Relaxed structures: C2/m Ni3Sn4(100) on Pm-3m ZrIr3(100)

3 cells of Ni3Sn4(100) on 4 of ZrIr3(100), with [010] along [010]; the film is strained by +1.1% and −2.4% in the plane and +0.7% along its normal. The learned potential PET-MAD placed the film on the substrate, for up to three pairs of terminations. DFT then relaxed up to 6 Å on each side of the interface, with the rest of the substrate held and the rest of the film rigid, and the same atoms of each slab alone.

The interface (36 Ir, 18 Ni, 24 Sn and 12 Zr atoms), relaxed in r2SCAN+rVV10:
90
Lattice="3.9427 0 0 0 15.7709 0 0 0 35.84" pbc="T T F"
Zr 0.004 0 6.904
Zr 0.004 3.942 6.904
Zr 0.004 7.885 6.904
Zr 0.004 11.828 6.904
Ir 1.975 1.968 6.954
Ir 1.975 5.911 6.954
Ir 1.975 9.854 6.954
Ir 1.975 13.797 6.954
Ir 1.973 0 8.846
Ir 0.003 1.969 8.846
Ir 1.973 3.943 8.846
Ir 0.003 5.912 8.846
Ir 1.973 7.885 8.846
Ir 0.003 9.854 8.846
Ir 1.973 11.828 8.846
Ir 0.003 13.797 8.846
Ir 1.971 1.971 10.821
Ir 1.971 5.913 10.821
Ir 1.971 9.856 10.821
Ir 1.971 13.799 10.821
Zr 3.941 0.001 10.863
Zr 3.941 3.943 10.863
Zr 3.941 7.886 10.863
Zr 3.941 11.829 10.863
Ir 3.942 1.963 12.797
Ir 1.97 3.94 12.805
Ir 3.942 5.919 12.804
Ir 1.97 7.887 12.803
Ir 3.942 9.853 12.799
Ir 1.97 11.826 12.792
Ir 3.942 13.795 12.804
Ir 1.97 15.766 12.798
Zr 3.941 11.814 14.74
Ir 1.97 1.96 14.771
Zr 3.941 3.975 14.761
Ir 1.97 5.923 14.784
Zr 3.941 7.886 14.795
Ir 1.97 9.849 14.807
Ir 1.97 13.791 14.822
Zr 3.941 15.765 14.762
Ir 3.942 2.017 16.704
Ir 1.97 3.898 16.724
Ir 3.942 9.898 16.692
Ir 1.97 11.864 16.703
Ir 1.97 15.728 16.696
Ir 3.941 5.978 16.765
Ir 1.969 7.838 16.771
Ir 3.941 13.755 16.801
Ni 1.971 1.904 18.271
Ni 1.969 5.788 18.276
Sn 1.971 9.915 18.535
Sn 3.94 0.104 18.642
Ni 3.941 11.774 18.598
Sn 3.938 4.034 18.777
Sn 1.969 13.382 18.982
Sn 1.959 7.392 20.077
Ni 1.963 15.453 20.488
Ni 1.961 4.723 20.599
Sn 1.962 2.181 20.654
Ni 3.935 13.805 20.891
Ni 1.96 9.761 20.977
Sn 3.932 11.262 21.337
Ni 3.932 8.365 21.588
Ni 3.933 3.35 21.7
Sn 3.932 5.873 21.927
Sn 3.934 0.415 22.116
Sn 1.962 13.769 22.745
Sn 1.961 3.604 23.312
Sn 1.961 8.81 23.284
Ni 3.932 2.104 23.999
Ni 3.932 7.361 23.999
Ni 3.932 12.618 23.999
Sn 1.962 0.706 24.874
Sn 1.962 5.963 24.874
Sn 1.962 11.22 24.874
Sn 3.934 3.574 26.048
Sn 3.934 8.831 26.048
Sn 3.934 14.088 26.048
Ni 3.933 1.005 26.522
Ni 3.933 6.262 26.522
Ni 3.933 11.519 26.522
Ni 1.961 4.713 27.23
Ni 1.961 9.97 27.23
Ni 1.961 15.227 27.23
Sn 1.961 2.146 28.045
Sn 1.961 7.403 28.045
Sn 1.961 12.66 28.045
Sn 3.932 5.162 28.978
Sn 3.932 10.419 28.978
Sn 3.932 15.676 28.978

The strained slab of C2/m Ni3Sn4(100) alone (18 Ni and 24 Sn atoms), relaxed in r2SCAN+rVV10:
42
Lattice="3.9427 0 0 0 15.7709 0 0 0 25.6" pbc="T T F"
Sn 3.926 2.583 7.124
Ni 1.955 0.922 7.677
Sn 1.957 9.759 7.702
Ni 1.954 3.812 8.028
Sn 3.927 15.171 8.365
Ni 3.928 10.85 9.018
Sn 1.957 12.53 9.343
Sn 1.957 7.25 9.422
Sn 1.956 2.111 9.825
Ni 1.956 15.236 10.095
Ni 1.957 4.697 10.258
Ni 1.957 9.871 10.314
Ni 3.928 13.672 10.77
Ni 3.928 8.417 10.864
Ni 3.928 3.211 11.104
Sn 3.928 5.876 11.366
Sn 3.928 0.508 11.5
Sn 3.928 11.057 11.512
Sn 1.957 13.934 12.514
Sn 1.957 8.655 12.593
Sn 1.957 3.524 12.736
Ni 3.929 2.042 13.494
Ni 3.929 7.299 13.494
Ni 3.929 12.556 13.494
Sn 1.958 0.644 14.37
Sn 1.958 5.901 14.37
Sn 1.958 11.158 14.37
Sn 3.93 3.512 15.544
Sn 3.93 8.769 15.544
Sn 3.93 14.026 15.544
Ni 3.93 0.943 16.018
Ni 3.93 6.2 16.018
Ni 3.93 11.457 16.018
Ni 1.957 4.651 16.726
Ni 1.957 9.908 16.726
Ni 1.957 15.165 16.726
Sn 1.958 2.084 17.541
Sn 1.958 7.341 17.541
Sn 1.958 12.598 17.541
Sn 3.928 5.101 18.473
Sn 3.928 10.358 18.473
Sn 3.928 15.615 18.473

The interface (36 Ir, 18 Ni, 24 Sn and 12 Zr atoms), relaxed in r2SCAN+rVV10:
90
Lattice="3.9427 0 0 0 15.7709 0 0 0 35.84" pbc="T T F"
Ir 0.003 1.973 6.84
Ir 1.976 3.937 6.84
Ir 0.003 5.916 6.84
Ir 1.976 7.88 6.84
Ir 0.003 9.859 6.84
Ir 1.976 11.823 6.84
Ir 0.003 13.801 6.84
Ir 1.976 15.766 6.84
Zr 0.003 0.002 8.723
Ir 1.973 1.97 8.683
Zr 0.003 3.945 8.723
Ir 1.973 5.913 8.683
Zr 0.003 7.887 8.723
Ir 1.973 9.856 8.683
Zr 0.003 11.83 8.723
Ir 1.973 13.798 8.683
Ir 0.002 1.971 10.683
Ir 1.973 3.941 10.683
Ir 0.002 5.914 10.683
Ir 1.973 7.884 10.683
Ir 0.002 9.856 10.683
Ir 1.973 11.826 10.683
Ir 0.002 13.799 10.683
Ir 1.973 15.769 10.683
Ir 1.973 1.962 12.631
Zr 0.002 3.922 12.64
Ir 1.973 5.91 12.609
Zr 0.002 7.897 12.626
Ir 1.973 9.866 12.625
Ir 1.973 13.792 12.646
Zr 0.002 11.834 12.66
Zr 0.002 15.758 12.661
Ir 0.002 5.87 14.591
Ir 1.973 7.897 14.569
Ir 0.002 9.875 14.638
Ir 1.973 15.76 14.639
Ir 0.002 1.973 14.664
Ir 1.973 3.942 14.669
Ir 1.973 11.805 14.695
Ir 0.002 13.785 14.671
Zr 0.001 7.811 16.443
Ir 1.973 1.959 16.514
Ir 1.973 5.924 16.452
Ir 1.973 13.811 16.547
Ir 1.973 9.806 16.583
Zr 0.001 15.765 16.616
Zr 0.001 3.965 16.669
Zr 0.001 11.791 16.658
Ni 0.002 9.564 18.285
Ni 1.973 0.174 18.445
Ni 1.973 5.383 18.712
Sn 1.973 8.047 18.871
Sn 1.973 2.769 18.997
Sn 1.973 13.413 19.077
Sn 0.001 0.331 20.024
Sn 0.001 11.087 20.136
Sn 0.001 5.645 20.173
Ni 0.001 3.057 20.745
Ni 0.001 8.352 20.669
Ni 0.001 13.581 20.835
Ni 1.973 1.511 21.378
Ni 1.973 6.812 21.402
Ni 1.973 12.105 21.512
Sn 1.973 4.176 22.039
Sn 1.973 9.502 21.953
Sn 1.973 14.721 22.051
Sn 0.001 1.855 23.136
Sn 0.001 7.172 23.138
Sn 0.001 12.39 23.221
Ni 1.972 0.458 24.022
Ni 1.972 5.715 24.022
Ni 1.972 10.972 24.022
Sn 0.002 4.316 24.898
Sn 0.002 9.573 24.898
Sn 0.002 14.83 24.898
Sn 1.974 1.928 26.072
Sn 1.974 7.185 26.072
Sn 1.974 12.441 26.072
Ni 1.973 4.616 26.546
Ni 1.973 9.873 26.546
Ni 1.973 15.13 26.546
Ni 0.001 3.067 27.253
Ni 0.001 8.324 27.253
Ni 0.001 13.581 27.253
Sn 0.001 0.5 28.069
Sn 0.001 5.757 28.069
Sn 0.001 11.014 28.069
Sn 1.972 3.516 29.001
Sn 1.972 8.773 29.001
Sn 1.972 14.03 29.001

The interface (36 Ir, 18 Ni, 24 Sn and 12 Zr atoms), relaxed in r2SCAN+rVV10:
90
Lattice="3.9427 0 0 0 15.7709 0 0 0 35.84" pbc="T T F"
Zr 0.004 0 6.824
Zr 0.004 3.942 6.824
Zr 0.004 7.885 6.824
Zr 0.004 11.828 6.824
Ir 1.975 1.968 6.875
Ir 1.975 5.911 6.875
Ir 1.975 9.854 6.875
Ir 1.975 13.797 6.875
Ir 1.973 0 8.767
Ir 0.003 1.969 8.767
Ir 1.973 3.943 8.767
Ir 0.003 5.912 8.767
Ir 1.973 7.885 8.767
Ir 0.003 9.854 8.767
Ir 1.973 11.828 8.767
Ir 0.003 13.797 8.767
Ir 1.971 1.971 10.741
Ir 1.971 5.913 10.741
Ir 1.971 9.856 10.741
Ir 1.971 13.799 10.741
Zr 3.941 0.001 10.784
Zr 3.941 3.943 10.784
Zr 3.941 7.886 10.784
Zr 3.941 11.829 10.784
Ir 1.971 0.018 12.718
Ir 3.942 1.988 12.742
Ir 1.971 3.946 12.731
Ir 3.942 5.907 12.736
Ir 1.971 7.864 12.733
Ir 3.942 9.827 12.71
Ir 1.971 11.823 12.701
Ir 3.942 13.819 12.701
Zr 0 11.805 14.6
Zr 0 0.039 14.676
Zr 0 3.951 14.699
Zr 0 7.87 14.714
Ir 1.971 9.823 14.698
Ir 1.971 13.822 14.667
Ir 1.971 1.999 14.793
Ir 1.971 5.915 14.764
Ir 1.971 11.822 16.517
Ir 0 13.775 16.512
Ir 1.971 0.01 16.626
Ir 0 5.874 16.643
Ir 3.942 9.855 16.599
Ir 1.971 3.908 16.696
Ir 0 2.051 16.848
Ir 1.971 7.907 16.819
Ni 1.971 13.75 18.187
Ni 1.971 9.996 18.295
Sn 0.002 11.849 18.419
Sn 3.942 15.578 18.467
Ni 0.002 4.094 18.639
Sn 1.974 5.843 18.565
Sn 0 8.357 18.895
Sn 1.975 2.474 19.1
Sn 1.988 13.195 20.504
Sn 0.017 5.516 20.993
Ni 0.025 2.897 21.167
Sn 0.024 10.642 21.225
Sn 0.018 0.217 21.298
Ni 0.018 8.021 21.622
Ni 0.018 13.318 22.055
Ni 1.991 1.388 22.524
Ni 1.99 6.491 22.586
Ni 1.992 11.71 22.61
Sn 1.991 3.909 22.818
Sn 1.992 9.076 22.984
Sn 1.99 14.479 23.168
Sn 0.019 1.555 24.27
Sn 0.019 6.812 24.27
Sn 0.019 12.069 24.27
Ni 1.992 0.134 25.081
Ni 1.992 5.391 25.081
Ni 1.992 10.648 25.081
Sn 0.022 3.976 25.929
Sn 0.022 9.233 25.929
Sn 0.022 14.49 25.929
Sn 1.994 1.524 27.24
Sn 1.994 6.781 27.24
Sn 1.994 12.038 27.24
Ni 1.992 4.197 27.568
Ni 1.992 9.454 27.568
Ni 1.992 14.711 27.568
Ni 0.024 2.701 28.247
Ni 0.024 7.958 28.247
Ni 0.024 13.215 28.247
Sn 0.022 5.245 29.046
Sn 0.022 10.502 29.046
Sn 0.022 15.759 29.046

The strained slab of C2/m Ni3Sn4(100) alone (18 Ni and 24 Sn atoms), relaxed in r2SCAN+rVV10:
42
Lattice="3.9427 0 0 0 15.7709 0 0 0 24" pbc="T T F"
Sn 1.996 5.162 6.644
Sn 1.996 10.419 6.644
Sn 1.996 15.676 6.644
Ni 0.025 3.883 7.591
Ni 0.025 9.14 7.591
Ni 0.025 14.397 7.591
Sn 1.997 2.355 8.28
Sn 1.997 7.612 8.28
Sn 1.997 12.869 8.28
Sn 0.026 0.129 9.513
Sn 0.026 5.386 9.513
Sn 0.026 10.643 9.513
Ni 0.026 2.733 9.995
Ni 0.026 7.99 9.995
Ni 0.026 13.247 9.995
Ni 1.997 1.256 10.852
Ni 1.997 6.513 10.852
Ni 1.997 11.769 10.852
Sn 1.997 3.864 11.328
Sn 1.997 9.121 11.328
Sn 1.997 14.378 11.328
Sn 0.026 1.562 12.542
Sn 0.026 6.819 12.542
Sn 0.026 12.076 12.542
Ni 1.999 0.141 13.353
Ni 1.999 5.398 13.353
Ni 1.999 10.655 13.353
Sn 0.029 3.983 14.2
Sn 0.029 9.24 14.2
Sn 0.029 14.497 14.2
Sn 2 1.531 15.511
Sn 2 6.788 15.511
Sn 2 12.044 15.511
Ni 1.998 4.204 15.84
Ni 1.998 9.461 15.84
Ni 1.998 14.718 15.84
Ni 0.03 2.708 16.519
Ni 0.03 7.965 16.519
Ni 0.03 13.222 16.519
Sn 0.028 5.252 17.317
Sn 0.028 10.509 17.317
Sn 0.028 15.766 17.317
